Relaxed point defects in GeSn3O8 (P2/m)

Each is one defect in a periodic cell, named by the atoms that it adds and removes. Nearby atoms may have rearranged, and its site needn't be the most stable one. Unless it was free, the lattice is the bulk crystal's, which may come from another functional.

Ge in place of one O atom (Ge9O63Sn24, charge +5, atomic moments summing to 0.7 μB), loosely relaxed in r2SCAN:
96
Lattice="0.0779 6.2581 -9.3222 -0.0779 6.2581 9.3222 9.358 6.2581 -0.0287" pbc="T T T"
Sn 7.204 10.964 -7.069
Sn 2.276 7.824 -7.027
O 3.218 6.273 -6.111
O 3.219 9.374 -6.111
O 8.136 12.49 -6.045
O 5.669 10.875 -5.669
O 5.451 7.824 -5.586
O 0.956 4.722 -5.453
O 0.89 7.823 -5.519
Ge 0.082 6.258 -4.679
Ge 0.083 9.388 -4.678
Ge 0.139 3.205 -4.637
Sn 4.612 6.232 -4.626
Sn 4.612 9.415 -4.625
O 8.609 14.081 -3.872
O 3.771 11.013 -3.787
O 8.578 10.983 -3.792
O 3.743 7.823 -3.696
O 1.337 3.098 -3.284
O 1.327 6.274 -3.275
O 1.327 9.372 -3.274
O 6.172 9.393 -3.271
O 6.184 12.452 -3.249
Sn 7.099 14.081 -2.625
Sn 2.3 4.687 -2.414
Sn 2.301 10.959 -2.413
Sn 2.253 7.823 -2.302
Sn 7.084 7.824 -2.336
Sn 7.124 10.922 -2.313
O 3.246 12.518 -1.478
O 3.163 6.233 -1.4
O 3.164 9.413 -1.401
O 8.073 9.361 -1.414
O 7.961 12.685 -1.145
O 7.961 15.477 -1.144
O 0.868 4.616 -0.951
O 0.867 11.03 -0.95
O 0.881 1.565 -0.886
O 5.662 4.669 -0.859
O 5.599 7.824 -0.943
O 5.664 10.979 -0.857
O 5.748 14.081 -0.877
O 0.788 7.824 -0.716
Ge 0.188 6.05 -0.103
Ge 0.189 9.596 -0.102
Ge 0.017 0.072 -0.032
Ge 0.017 3.058 -0.032
Sn 4.588 3.171 0.014
Sn 4.683 6.275 0.003
Sn 4.683 9.373 0.003
Sn 4.589 12.476 0.014
Ge 7.19 14.084 0.275
O 8.541 10.905 0.74
O 8.541 17.257 0.74
O 8.54 7.823 0.801
O 3.698 7.824 0.895
O 3.766 14.081 0.904
O 3.757 4.718 0.959
O 3.758 10.93 0.96
O 1.337 3.139 1.29
O 1.337 12.508 1.291
O 1.216 6.258 1.377
O 6.174 6.275 1.421
O 1.217 9.388 1.377
O 6.174 9.372 1.421
O 6.377 12.747 1.366
O 6.374 15.42 1.363
Sn 2.219 4.68 2.321
Sn 2.217 7.823 2.307
Sn 7.166 7.824 2.331
Sn 7.127 10.941 2.253
Sn 2.219 10.966 2.321
O 3.153 6.261 3.187
O 3.153 9.385 3.187
O 8.192 12.395 3.228
Sn 7.219 14.08 3.249
O 8.19 15.767 3.227
O 8.058 9.414 3.277
O 5.592 11.03 3.652
O 0.809 7.823 3.831
O 5.695 7.823 3.772
O 0.88 4.666 3.87
Sn 4.668 9.399 4.549
Sn 4.668 6.249 4.55
Ge 0.062 6.183 4.685
O 8.274 14.081 5.255
O 3.769 7.824 5.53
O 3.693 10.892 5.535
O 8.5 10.922 5.531
O 1.259 6.29 6.038
O 6.106 9.452 6.073
O 6.094 12.512 6.05
Sn 2.256 7.823 6.935
Sn 7.046 10.983 7.009
O 3.168 9.387 7.845
O 7.994 12.543 7.908

Sn in place of one O atom (Ge8O63Sn25, charge +2), loosely relaxed in r2SCAN:
96
Lattice="0.0779 6.2581 -9.3222 -0.0779 6.2581 9.3222 9.358 6.2581 -0.0287" pbc="T T T"
O 6.14 9.344 -7.808
Sn 2.382 7.86 -6.907
Sn 7.146 10.864 -6.874
O 3.291 6.257 -6.069
O 3.279 9.43 -6.077
O 8.104 12.516 -6.075
O 0.858 4.71 -5.556
O 0.859 7.806 -5.554
O 5.68 7.819 -5.566
O 5.623 10.984 -5.593
Sn 4.736 9.378 -4.653
Ge 9.393 12.517 -4.685
Sn 4.747 6.258 -4.643
Sn 4.702 12.515 -4.635
O 8.556 10.963 -3.869
O 8.556 14.068 -3.869
O 3.765 7.823 -3.768
O 3.811 10.956 -3.707
O 1.37 3.181 -3.373
O 1.369 9.336 -3.372
O 1.352 6.258 -3.335
O 6.211 9.423 -3.264
O 6.208 12.516 -3.241
Sn 2.272 4.708 -2.351
Sn 2.271 7.807 -2.352
Sn 7.125 7.858 -2.393
Sn 2.258 10.884 -2.431
Sn 7.166 10.966 -2.336
Sn 7.169 14.065 -2.335
O 3.23 6.258 -1.467
O 3.256 9.361 -1.484
O 7.941 6.257 -1.432
O 8.095 9.407 -1.42
O 8.066 12.515 -1.36
O 8.097 15.625 -1.42
O 2.984 12.516 -1.268
O 0.954 1.773 -0.859
O 5.666 4.677 -0.932
O 5.664 7.839 -0.929
O 0.954 10.743 -0.86
O 5.621 10.954 -0.945
O 5.626 14.078 -0.944
O 0.867 4.729 -0.838
O 0.868 7.786 -0.838
Sn 4.702 6.257 -0.076
Sn 4.688 3.136 -0.011
Ge 0.007 3.218 0.009
Ge 0.013 6.258 0.01
Ge 0.008 9.298 0.008
Sn 4.685 9.382 -0.01
Sn 4.761 12.517 -0.001
Sn 1.389 12.517 0.211
Ge 8.313 6.255 0.32
O 8.519 10.991 0.831
O 8.52 14.04 0.832
O 3.806 4.732 0.936
O 3.806 7.783 0.936
O 8.336 8.137 0.862
O 3.708 10.969 0.874
O 3.716 14.066 0.875
O 8.335 16.893 0.861
O 6.521 6.257 1.196
O 1.324 6.257 1.342
O 1.328 3.14 1.373
O 1.33 9.378 1.374
O 6.161 12.515 1.448
O 6.061 9.431 1.514
Sn 2.238 4.71 2.303
Sn 2.237 7.805 2.302
Sn 7.109 10.967 2.344
Sn 7.108 14.065 2.342
Sn 7.068 7.908 2.445
Sn 2.306 10.912 2.421
O 3.204 9.34 3.245
O 3.157 6.258 3.254
O 8.029 12.516 3.315
O 7.992 9.438 3.37
O 7.99 15.591 3.372
O 5.547 7.789 3.73
O 0.828 4.694 3.821
O 0.827 7.822 3.822
O 5.603 10.953 3.758
Ge -0.03 3.142 4.664
Ge -0.013 6.257 4.661
Ge -0.032 9.373 4.666
Sn 4.658 9.393 4.671
O 8.526 10.962 5.514
O 8.528 14.069 5.517
O 3.733 7.816 5.616
O 3.686 10.95 5.552
O 1.297 6.257 6.015
O 6.132 9.349 6.061
O 6.112 12.516 6.077
Sn 2.179 7.89 6.891
Sn 7.049 10.916 6.927
O 3.18 9.413 7.837

Sn in place of one O atom (Ge8O63Sn25, charge +4), loosely relaxed in r2SCAN:
96
Lattice="0.0779 6.2581 -9.3222 -0.0779 6.2581 9.3222 9.358 6.2581 -0.0287" pbc="T T T"
Sn 2.291 7.822 -7.085
Sn 7.177 10.926 -6.998
O 3.166 6.247 -6.156
O 3.166 9.398 -6.156
O 8.099 12.504 -6.052
O 5.366 7.822 -5.752
O 0.914 4.73 -5.56
O 0.888 7.823 -5.56
O 5.651 10.896 -5.6
Sn 4.534 6.234 -4.696
Ge 0.066 6.281 -4.705
Ge 0.066 9.364 -4.705
Sn 4.535 9.411 -4.695
O 8.601 10.968 -3.856
O 8.599 14.081 -3.877
O 3.732 7.822 -3.717
O 3.809 10.986 -3.734
O 6.329 9.223 -3.471
O 1.355 6.251 -3.338
O 1.354 9.394 -3.337
O 6.197 12.521 -3.28
Sn 7.181 14.081 -2.457
Sn 2.311 4.698 -2.369
Sn 2.311 10.947 -2.368
Sn 7.121 10.936 -2.427
Sn 2.205 7.822 -2.332
Sn 7.172 7.822 -2.105
O 3.238 12.536 -1.488
O 3.145 6.272 -1.408
O 3.145 9.373 -1.409
O 8.035 9.448 -1.365
O 8.044 12.509 -1.364
O 8.045 15.652 -1.364
O 5.586 4.734 -1.039
O 5.559 7.822 -0.955
O 5.585 10.911 -1.039
O 0.799 1.565 -0.926
O 0.881 4.617 -0.905
O 0.881 11.028 -0.905
O 0.743 7.823 -0.807
O 5.85 14.081 -0.794
Sn 4.648 3.162 -0.051
Ge 0.109 6.079 -0.127
Ge 0.108 9.565 -0.127
Sn 4.648 12.483 -0.051
Sn 4.664 6.256 -0.001
Ge 9.355 6.293 -0.04
Sn 4.664 9.389 -0.001
Ge 9.355 9.352 -0.04
O 8.476 7.822 0.755
O 8.542 10.933 0.806
O 3.738 14.081 0.835
O 8.541 17.228 0.807
O 3.713 4.696 0.873
O 3.724 7.822 0.906
O 3.713 10.949 0.873
Sn 7.346 14.081 0.855
O 1.302 3.117 1.281
O 1.225 6.286 1.326
O 1.226 9.359 1.325
O 1.302 12.528 1.281
O 6.164 6.24 1.399
O 6.164 9.406 1.399
O 6.161 12.509 1.362
O 6.162 15.652 1.362
Sn 2.194 4.695 2.229
Sn 2.194 10.95 2.229
Sn 2.227 7.822 2.296
Sn 7.103 7.823 2.304
Sn 7.099 10.977 2.323
O 3.136 6.233 3.18
O 3.136 9.412 3.18
O 8.021 9.4 3.27
O 8.063 12.554 3.343
O 8.062 15.608 3.345
O 5.597 7.823 3.687
O 5.573 11.007 3.722
O 0.837 4.657 3.762
O 0.847 7.823 3.842
Sn 7.099 14.08 4.23
Ge 0.138 6.148 4.628
Sn 4.647 6.263 4.578
Sn 4.647 9.383 4.578
Ge 0.138 9.498 4.629
O 3.712 7.823 5.514
O 8.521 10.935 5.465
O 3.73 10.917 5.588
O 8.551 14.08 5.587
O 6.251 12.68 5.85
O 1.325 6.239 5.99
O 1.325 9.406 5.99
O 6.119 9.383 6.042
Sn 2.21 7.823 6.936
Sn 7.043 10.967 6.895
O 3.161 9.367 7.834
O 7.957 12.455 7.957

Sn in place of one O atom (Ge8O63Sn25, charge +6), loosely relaxed in r2SCAN:
96
Lattice="0.0779 6.2581 -9.3222 -0.0779 6.2581 9.3222 9.358 6.2581 -0.0287" pbc="T T T"
O 1.151 6.396 -8.334
Sn 2.211 7.876 -7.122
Sn 7.133 10.927 -6.959
O 3.196 9.391 -6.164
O 3.285 6.498 -6.078
O 8.111 12.519 -6.091
O 8.051 9.414 -5.991
O 0.779 7.83 -5.659
O 5.592 10.977 -5.693
O 0.786 4.696 -5.525
O 5.692 7.856 -5.545
Sn 4.701 9.409 -4.732
Ge 9.329 9.368 -4.667
Ge 9.335 12.574 -4.671
Sn 4.796 6.36 -4.548
O 8.528 14.109 -3.887
O 3.798 10.98 -3.798
O 8.574 10.983 -3.825
O 3.849 7.9 -3.637
O 1.412 9.25 -3.497
O 1.362 6.3 -3.389
O 1.318 3.099 -3.312
O 6.209 9.446 -3.271
O 6.193 12.505 -3.305
Sn 2.128 10.916 -2.742
Sn 7.139 7.883 -2.389
Sn 7.145 10.987 -2.358
Sn 7.091 14.074 -2.403
Sn 2.133 4.715 -2.343
Sn 2.28 7.833 -2.315
O 3.221 6.221 -1.519
O 3.069 3.14 -1.407
O 8.178 6.366 -1.361
O 8.151 9.403 -1.387
O 3.079 9.577 -1.315
O 2.95 12.409 -1.314
O 7.964 12.564 -1.334
O 7.928 15.579 -1.336
O 0.693 10.663 -1.169
O 5.504 14.14 -1.071
O 5.656 4.7 -0.971
O 5.657 7.849 -0.987
O 0.74 4.812 -0.857
O 0.809 7.802 -0.885
O 5.617 10.983 -0.928
Sn 4.718 6.27 -0.099
Ge 9.242 15.51 -0.09
Sn 4.668 3.165 -0.015
Sn 4.774 9.382 -0.03
Sn 4.815 12.598 -0.025
Ge 9.316 12.595 -0.037
Ge 9.195 9.709 0.088
Sn 2.057 11.104 0.15
Ge 8.625 6.32 0.356
O 3.772 7.829 0.838
O 8.498 8.074 0.837
O 3.66 14.064 0.818
O 8.466 17.088 0.82
O 3.812 4.761 0.915
O 8.423 11.116 0.887
O 8.531 14.091 0.876
O 3.796 11.031 1.062
O 1.311 3.203 1.177
O 6.58 6.322 1.151
O 1.352 9.503 1.22
O 1.299 6.276 1.295
O 6.154 12.593 1.444
O 6.14 15.635 1.409
O 6.147 9.438 1.459
Sn 2.19 7.844 2.205
Sn 2.255 4.747 2.28
Sn 7.114 7.907 2.409
Sn 7.013 11.031 2.382
Sn 7.094 14.121 2.369
O 3.138 6.325 3.202
O 3.33 9.19 3.216
O 7.96 9.493 3.329
Sn 2.57 10.947 3.31
O 7.969 12.544 3.331
O 5.627 7.797 3.71
O 0.78 7.889 3.743
O 5.457 11.027 3.713
O 0.839 4.732 3.81
Sn 4.647 6.261 4.577
Ge 9.31 9.398 4.572
Ge 9.318 12.567 4.564
Sn 4.8 9.363 4.677
O 3.487 10.944 5.306
O 8.6 10.977 5.54
O 8.476 14.087 5.47
O 3.855 7.825 5.609
O 1.273 6.382 5.952
O 6.198 9.463 6.048
O 6.186 12.497 6.128
Sn 2.338 7.839 6.841
Sn 7.17 10.966 7.018

Sn in place of one O atom (Ge8O63Sn25, charge -2), loosely relaxed in r2SCAN:
96
Lattice="0.0779 6.2581 -9.3222 -0.0779 6.2581 9.3222 9.358 6.2581 -0.0287" pbc="T T T"
Sn 4.772 9.394 -9.303
Sn 0.46 6.259 -7.932
Sn 2.322 7.884 -6.975
Sn 7.141 10.894 -7
O 8.321 12.516 -6.255
O 3.257 9.431 -6.092
O 5.711 10.948 -5.57
O 5.704 7.822 -5.543
O 0.907 4.666 -5.334
O 0.906 7.85 -5.336
Sn 4.702 6.258 -4.667
Sn 4.711 9.371 -4.683
Sn 4.756 12.516 -4.705
Ge 0.039 3.144 -4.604
Ge 0.067 6.258 -4.575
Ge 0.039 9.372 -4.604
O 3.773 10.979 -3.793
O 8.481 10.995 -3.82
O 8.481 14.037 -3.82
O 3.759 7.825 -3.743
O 1.394 3.145 -3.325
O 1.394 9.371 -3.324
O 1.337 6.258 -3.246
O 6.125 6.258 -3.227
O 6.124 9.427 -3.231
O 6.146 12.516 -3.232
Sn 7.05 7.865 -2.363
Sn 2.383 10.875 -2.363
Sn 2.263 4.707 -2.326
Sn 2.263 7.809 -2.326
Sn 7.101 10.969 -2.31
Sn 7.101 14.063 -2.31
O 3.288 3.188 -1.448
O 3.226 6.258 -1.415
O 3.289 9.329 -1.448
O 3.145 12.516 -1.368
O 7.977 9.415 -1.349
O 8 12.516 -1.342
O 7.978 15.617 -1.349
O 0.839 1.874 -1.048
O 0.839 10.642 -1.048
O 5.653 4.702 -0.879
O 0.795 4.751 -0.885
O 0.796 7.765 -0.884
O 5.652 7.814 -0.879
O 5.59 10.962 -0.935
O 5.59 14.07 -0.935
Sn 4.681 6.258 0.027
Sn 4.694 9.381 0.02
Ge 9.325 9.487 -0.021
Sn 4.69 12.516 0.043
Ge 9.332 12.516 -0.029
Ge 9.325 15.546 -0.021
O 8.468 11.008 0.826
O 8.468 14.024 0.826
O 8.456 8.057 0.887
O 3.764 10.934 0.913
O 3.764 14.099 0.912
O 8.455 16.975 0.886
O 3.758 4.702 0.954
O 3.758 7.815 0.953
O 1.302 3.287 1.298
O 1.285 6.258 1.345
O 1.301 9.229 1.298
O 6.178 6.258 1.451
O 6.105 9.439 1.477
O 6.146 12.516 1.469
O 6.104 15.593 1.477
Sn 2.202 4.725 2.327
Sn 2.201 7.792 2.327
Sn 7.064 7.88 2.323
Sn 2.246 10.888 2.35
Sn 7.113 10.965 2.367
Sn 7.113 14.067 2.367
O 3.194 6.258 3.221
O 3.18 9.342 3.231
O 3.254 12.516 3.216
O 8.025 9.403 3.339
O 8.023 12.516 3.335
O 8.025 15.629 3.338
O 5.633 7.826 3.753
O 5.626 10.952 3.78
O 0.849 4.741 3.916
O 0.849 7.775 3.917
Sn 4.633 9.403 4.64
Ge 9.289 12.516 4.686
O 3.695 7.795 5.529
O 8.445 10.918 5.524
O 8.444 14.114 5.524
O 3.681 10.95 5.58
O 6.047 9.348 6.092
O 1.064 6.258 6.369
Sn 2.305 7.899 6.96
Sn 6.973 10.91 6.96
O 7.9 12.517 7.809
Ge 0.256 6.258 8.311

Sn in place of one O atom (Ge8O63Sn25, charge -4), loosely relaxed in r2SCAN:
96
Lattice="0.0779 6.2581 -9.3222 -0.0779 6.2581 9.3222 9.358 6.2581 -0.0287" pbc="T T T"
Sn 4.805 9.403 -9.296
O 6.174 9.368 -7.802
Sn 0.258 6.258 -7.68
Sn 2.296 7.82 -7.051
Sn 7.231 10.952 -6.961
O 3.206 9.378 -6.099
O 8.093 9.37 -5.945
O 5.622 10.906 -5.647
O 7.758 12.516 -5.571
O 5.718 7.82 -5.543
O 0.841 4.701 -5.34
O 0.84 7.816 -5.341
Sn 4.726 6.258 -4.668
Sn 4.694 9.367 -4.706
Ge 0.049 3.153 -4.591
Ge 0.049 9.363 -4.591
Ge 9.332 12.516 -4.55
O 3.799 10.984 -3.793
O 3.779 7.819 -3.732
O 8.558 10.914 -3.687
O 8.558 14.118 -3.687
O 1.449 9.379 -3.363
O 1.345 6.259 -3.257
O 6.125 9.408 -3.252
O 6.118 12.516 -3.22
Sn 7.101 7.861 -2.372
Sn 2.379 10.903 -2.383
Sn 2.276 4.702 -2.332
Sn 2.276 7.814 -2.332
Sn 7.082 10.963 -2.324
Sn 7.082 14.069 -2.324
O 3.289 3.17 -1.443
O 3.239 6.258 -1.418
O 3.29 9.347 -1.443
O 8.004 9.429 -1.406
O 3.157 12.516 -1.362
O 7.991 12.516 -1.353
O 8.005 15.603 -1.407
O 0.839 1.836 -1.078
O 0.84 10.681 -1.078
O 5.667 4.703 -0.913
O 0.799 4.758 -0.906
O 0.799 7.758 -0.905
O 5.667 7.813 -0.913
O 5.608 10.958 -0.931
O 5.609 14.074 -0.93
Sn 4.708 6.258 0.017
Sn 4.727 9.371 0.026
Ge 9.325 9.511 -0.043
Sn 4.7 12.516 0.043
Ge 9.33 12.516 -0.037
Ge 9.325 15.522 -0.043
O 8.37 8.232 0.79
O 8.478 11.04 0.815
O 8.477 13.992 0.815
O 8.37 16.8 0.789
O 3.764 4.706 0.936
O 3.765 7.81 0.936
O 3.8 10.928 0.911
O 3.798 14.105 0.91
O 1.337 3.287 1.241
O 1.337 9.229 1.241
O 1.309 6.258 1.321
O 6.177 6.258 1.444
O 6.096 9.406 1.52
O 6.154 12.516 1.47
Sn 2.212 4.708 2.309
Sn 2.213 7.809 2.309
Sn 2.218 10.955 2.271
Sn 7.153 7.822 2.362
Sn 7.117 10.944 2.352
Sn 7.117 14.088 2.352
O 3.171 6.258 3.219
O 3.128 9.397 3.223
O 3.283 12.516 3.227
O 8.027 12.516 3.33
O 8.015 9.405 3.378
O 5.544 7.868 3.675
O 5.64 10.954 3.779
O 0.839 4.715 3.86
O 0.839 7.8 3.859
Sn 4.711 6.258 4.568
Sn 4.615 9.407 4.616
Ge -0.018 6.258 4.684
O 3.722 7.79 5.529
O 8.49 10.933 5.517
O 8.489 14.1 5.517
O 3.701 10.955 5.591
O 1.372 9.395 5.958
O 6.047 9.366 6.07
O 6.087 12.516 6.088
O 1.197 6.258 6.17
Sn 2.301 7.871 6.939
Sn 7.023 10.913 6.95
O 7.978 12.516 7.797
Ge 0.257 6.258 8.574

Sn in place of one O atom (Ge8O63Sn25, charge +3, atomic moments summing to 0.8 μB), loosely relaxed in r2SCAN:
96
Lattice="0.0779 6.2581 -9.3222 -0.0779 6.2581 9.3222 9.358 6.2581 -0.0287" pbc="T T T"
O 6.176 9.358 -7.838
Sn 2.378 7.884 -6.881
Sn 7.14 10.866 -6.851
O 3.263 6.258 -6.091
O 3.285 9.448 -6.075
O 8.097 12.516 -6.069
O 0.85 4.712 -5.555
O 0.849 7.804 -5.555
O 5.671 7.824 -5.582
O 5.617 10.983 -5.585
Ge 9.386 12.516 -4.675
Sn 4.737 9.378 -4.643
Sn 4.7 12.515 -4.625
O 8.55 10.959 -3.865
O 8.55 14.073 -3.865
O 3.762 7.816 -3.782
O 3.816 10.953 -3.704
O 1.362 3.183 -3.373
O 1.364 9.332 -3.373
O 1.346 6.258 -3.335
O 6.213 9.425 -3.256
O 6.207 12.516 -3.226
Sn 2.27 4.71 -2.359
Sn 2.27 7.805 -2.359
Sn 7.124 7.856 -2.397
Sn 2.256 10.883 -2.45
Sn 7.17 10.964 -2.323
Sn 7.17 14.068 -2.323
O 3.241 3.152 -1.48
O 3.225 6.258 -1.474
O 3.241 9.363 -1.48
O 8.086 9.39 -1.388
O 8.086 15.641 -1.388
O 3.006 12.516 -1.291
O 8.062 12.516 -1.345
O 0.936 1.731 -0.871
O 5.673 4.686 -0.924
O 5.673 7.83 -0.924
O 0.935 10.785 -0.872
O 5.621 10.946 -0.934
O 5.622 14.085 -0.935
O 0.868 4.723 -0.845
O 0.868 7.792 -0.845
Sn 4.683 6.258 -0.082
Sn 4.679 3.136 -0.011
Ge 0.027 3.213 -0.004
Ge 0.015 6.258 0.009
Ge 0.027 9.303 -0.003
Sn 4.679 9.379 -0.011
Sn 4.772 12.516 -0.002
Sn 1.469 12.515 0.176
Ge 8.225 6.257 0.324
O 8.529 10.971 0.834
O 8.529 14.06 0.834
O 3.802 4.729 0.934
O 3.801 7.786 0.934
O 8.405 8.034 0.895
O 3.675 10.984 0.869
O 3.676 14.048 0.869
O 8.405 16.998 0.896
O 6.504 6.258 1.205
O 1.323 6.257 1.336
O 1.332 3.129 1.366
O 1.332 9.386 1.366
O 6.165 12.516 1.445
O 6.098 9.415 1.484
Sn 2.234 4.717 2.303
Sn 2.233 7.798 2.303
Sn 7.113 10.966 2.337
Sn 7.113 14.065 2.337
Sn 2.3 10.889 2.442
Sn 7.062 7.907 2.471
O 3.208 9.325 3.247
O 3.158 6.257 3.256
O 8.026 12.516 3.313
O 7.998 9.439 3.36
O 7.997 15.592 3.361
O 5.539 7.79 3.737
O 5.593 10.948 3.74
O 0.823 4.691 3.819
O 0.823 7.824 3.819
Ge -0.037 3.145 4.668
Ge -0.014 6.258 4.655
Ge -0.038 9.37 4.669
Sn 4.659 9.395 4.679
Sn 4.673 12.515 4.664
O 3.683 10.957 5.54
O 8.524 10.962 5.516
O 8.524 14.069 5.516
O 3.737 7.82 5.618
O 1.299 6.258 6.005
O 6.135 9.349 6.066
O 6.119 12.516 6.076
Sn 2.178 7.891 6.872
Sn 7.046 10.917 6.926
O 7.911 12.516 7.895

Sn in place of one O atom (Ge8O63Sn25, charge +5, atomic moments summing to 0.8 μB), loosely relaxed in r2SCAN:
96
Lattice="0.0779 6.2581 -9.3222 -0.0779 6.2581 9.3222 9.358 6.2581 -0.0287" pbc="T T T"
Sn 2.284 7.823 -7.077
Sn 7.197 10.93 -7.001
O 3.162 6.253 -6.143
O 3.162 9.392 -6.143
O 8.099 12.505 -6.039
O 5.372 7.822 -5.767
O 0.883 7.823 -5.554
O 5.652 10.892 -5.625
O 0.908 4.736 -5.548
Sn 4.551 6.238 -4.7
Ge 0.069 6.28 -4.699
Ge 0.069 9.365 -4.699
Sn 4.552 9.407 -4.7
O 8.613 14.081 -3.857
O 8.604 10.98 -3.823
O 3.753 7.822 -3.707
O 3.834 10.982 -3.733
O 6.336 9.229 -3.48
O 1.354 6.262 -3.326
O 1.354 9.383 -3.325
O 6.214 12.499 -3.286
Sn 7.153 14.081 -2.511
Sn 2.322 4.702 -2.397
Sn 2.322 10.943 -2.397
Sn 7.111 10.925 -2.406
Sn 2.224 7.822 -2.329
Sn 7.16 7.823 -2.124
O 3.211 12.534 -1.493
O 3.122 6.265 -1.38
O 3.122 9.379 -1.38
O 8.016 9.443 -1.348
O 7.986 12.589 -1.215
O 7.987 15.573 -1.215
O 5.565 4.731 -1.041
O 5.548 7.822 -0.968
O 5.564 10.914 -1.041
O 0.792 1.565 -0.941
O 0.87 4.595 -0.949
O 0.87 11.051 -0.949
O 5.763 14.08 -0.865
O 0.735 7.823 -0.766
Sn 4.597 3.175 -0.059
Ge 0.174 6.04 -0.134
Ge 0.174 9.606 -0.134
Sn 4.597 12.47 -0.058
Ge 0 0.051 -0.012
Ge 0 3.078 -0.012
Sn 4.669 6.265 0.009
Sn 4.669 9.38 0.009
Sn 7.22 14.081 0.647
O 8.494 7.823 0.772
O 8.57 10.932 0.808
O 3.747 14.08 0.85
O 8.569 17.23 0.808
O 3.72 4.707 0.897
O 3.732 7.822 0.926
O 3.72 10.938 0.897
O 1.324 3.121 1.264
O 1.226 6.287 1.337
O 1.226 9.358 1.337
O 1.324 12.525 1.264
O 6.188 12.51 1.318
O 6.188 15.651 1.318
O 6.183 6.237 1.392
O 6.184 9.409 1.392
Sn 2.194 4.69 2.249
Sn 2.194 10.955 2.249
Sn 2.236 7.823 2.311
Sn 7.111 7.823 2.308
Sn 7.119 10.974 2.321
O 3.129 6.229 3.193
O 3.129 9.416 3.193
O 8.021 9.399 3.284
O 8.075 12.545 3.334
O 8.074 15.617 3.335
O 5.61 7.823 3.695
O 5.574 11.011 3.697
O 0.831 4.651 3.774
O 0.841 7.823 3.836
Sn 7.112 14.08 4.192
Ge 0.135 6.149 4.632
Sn 4.652 6.261 4.568
Sn 4.652 9.384 4.568
Ge 0.135 9.497 4.632
O 3.739 7.823 5.527
O 8.525 10.923 5.499
O 3.755 10.92 5.589
O 8.546 14.081 5.573
O 6.258 12.675 5.842
O 1.335 6.238 5.974
O 1.335 9.408 5.974
O 6.136 9.405 6.036
Sn 2.203 7.823 6.915
Sn 7.033 10.978 6.915
O 3.133 9.369 7.829
O 7.938 12.46 7.974
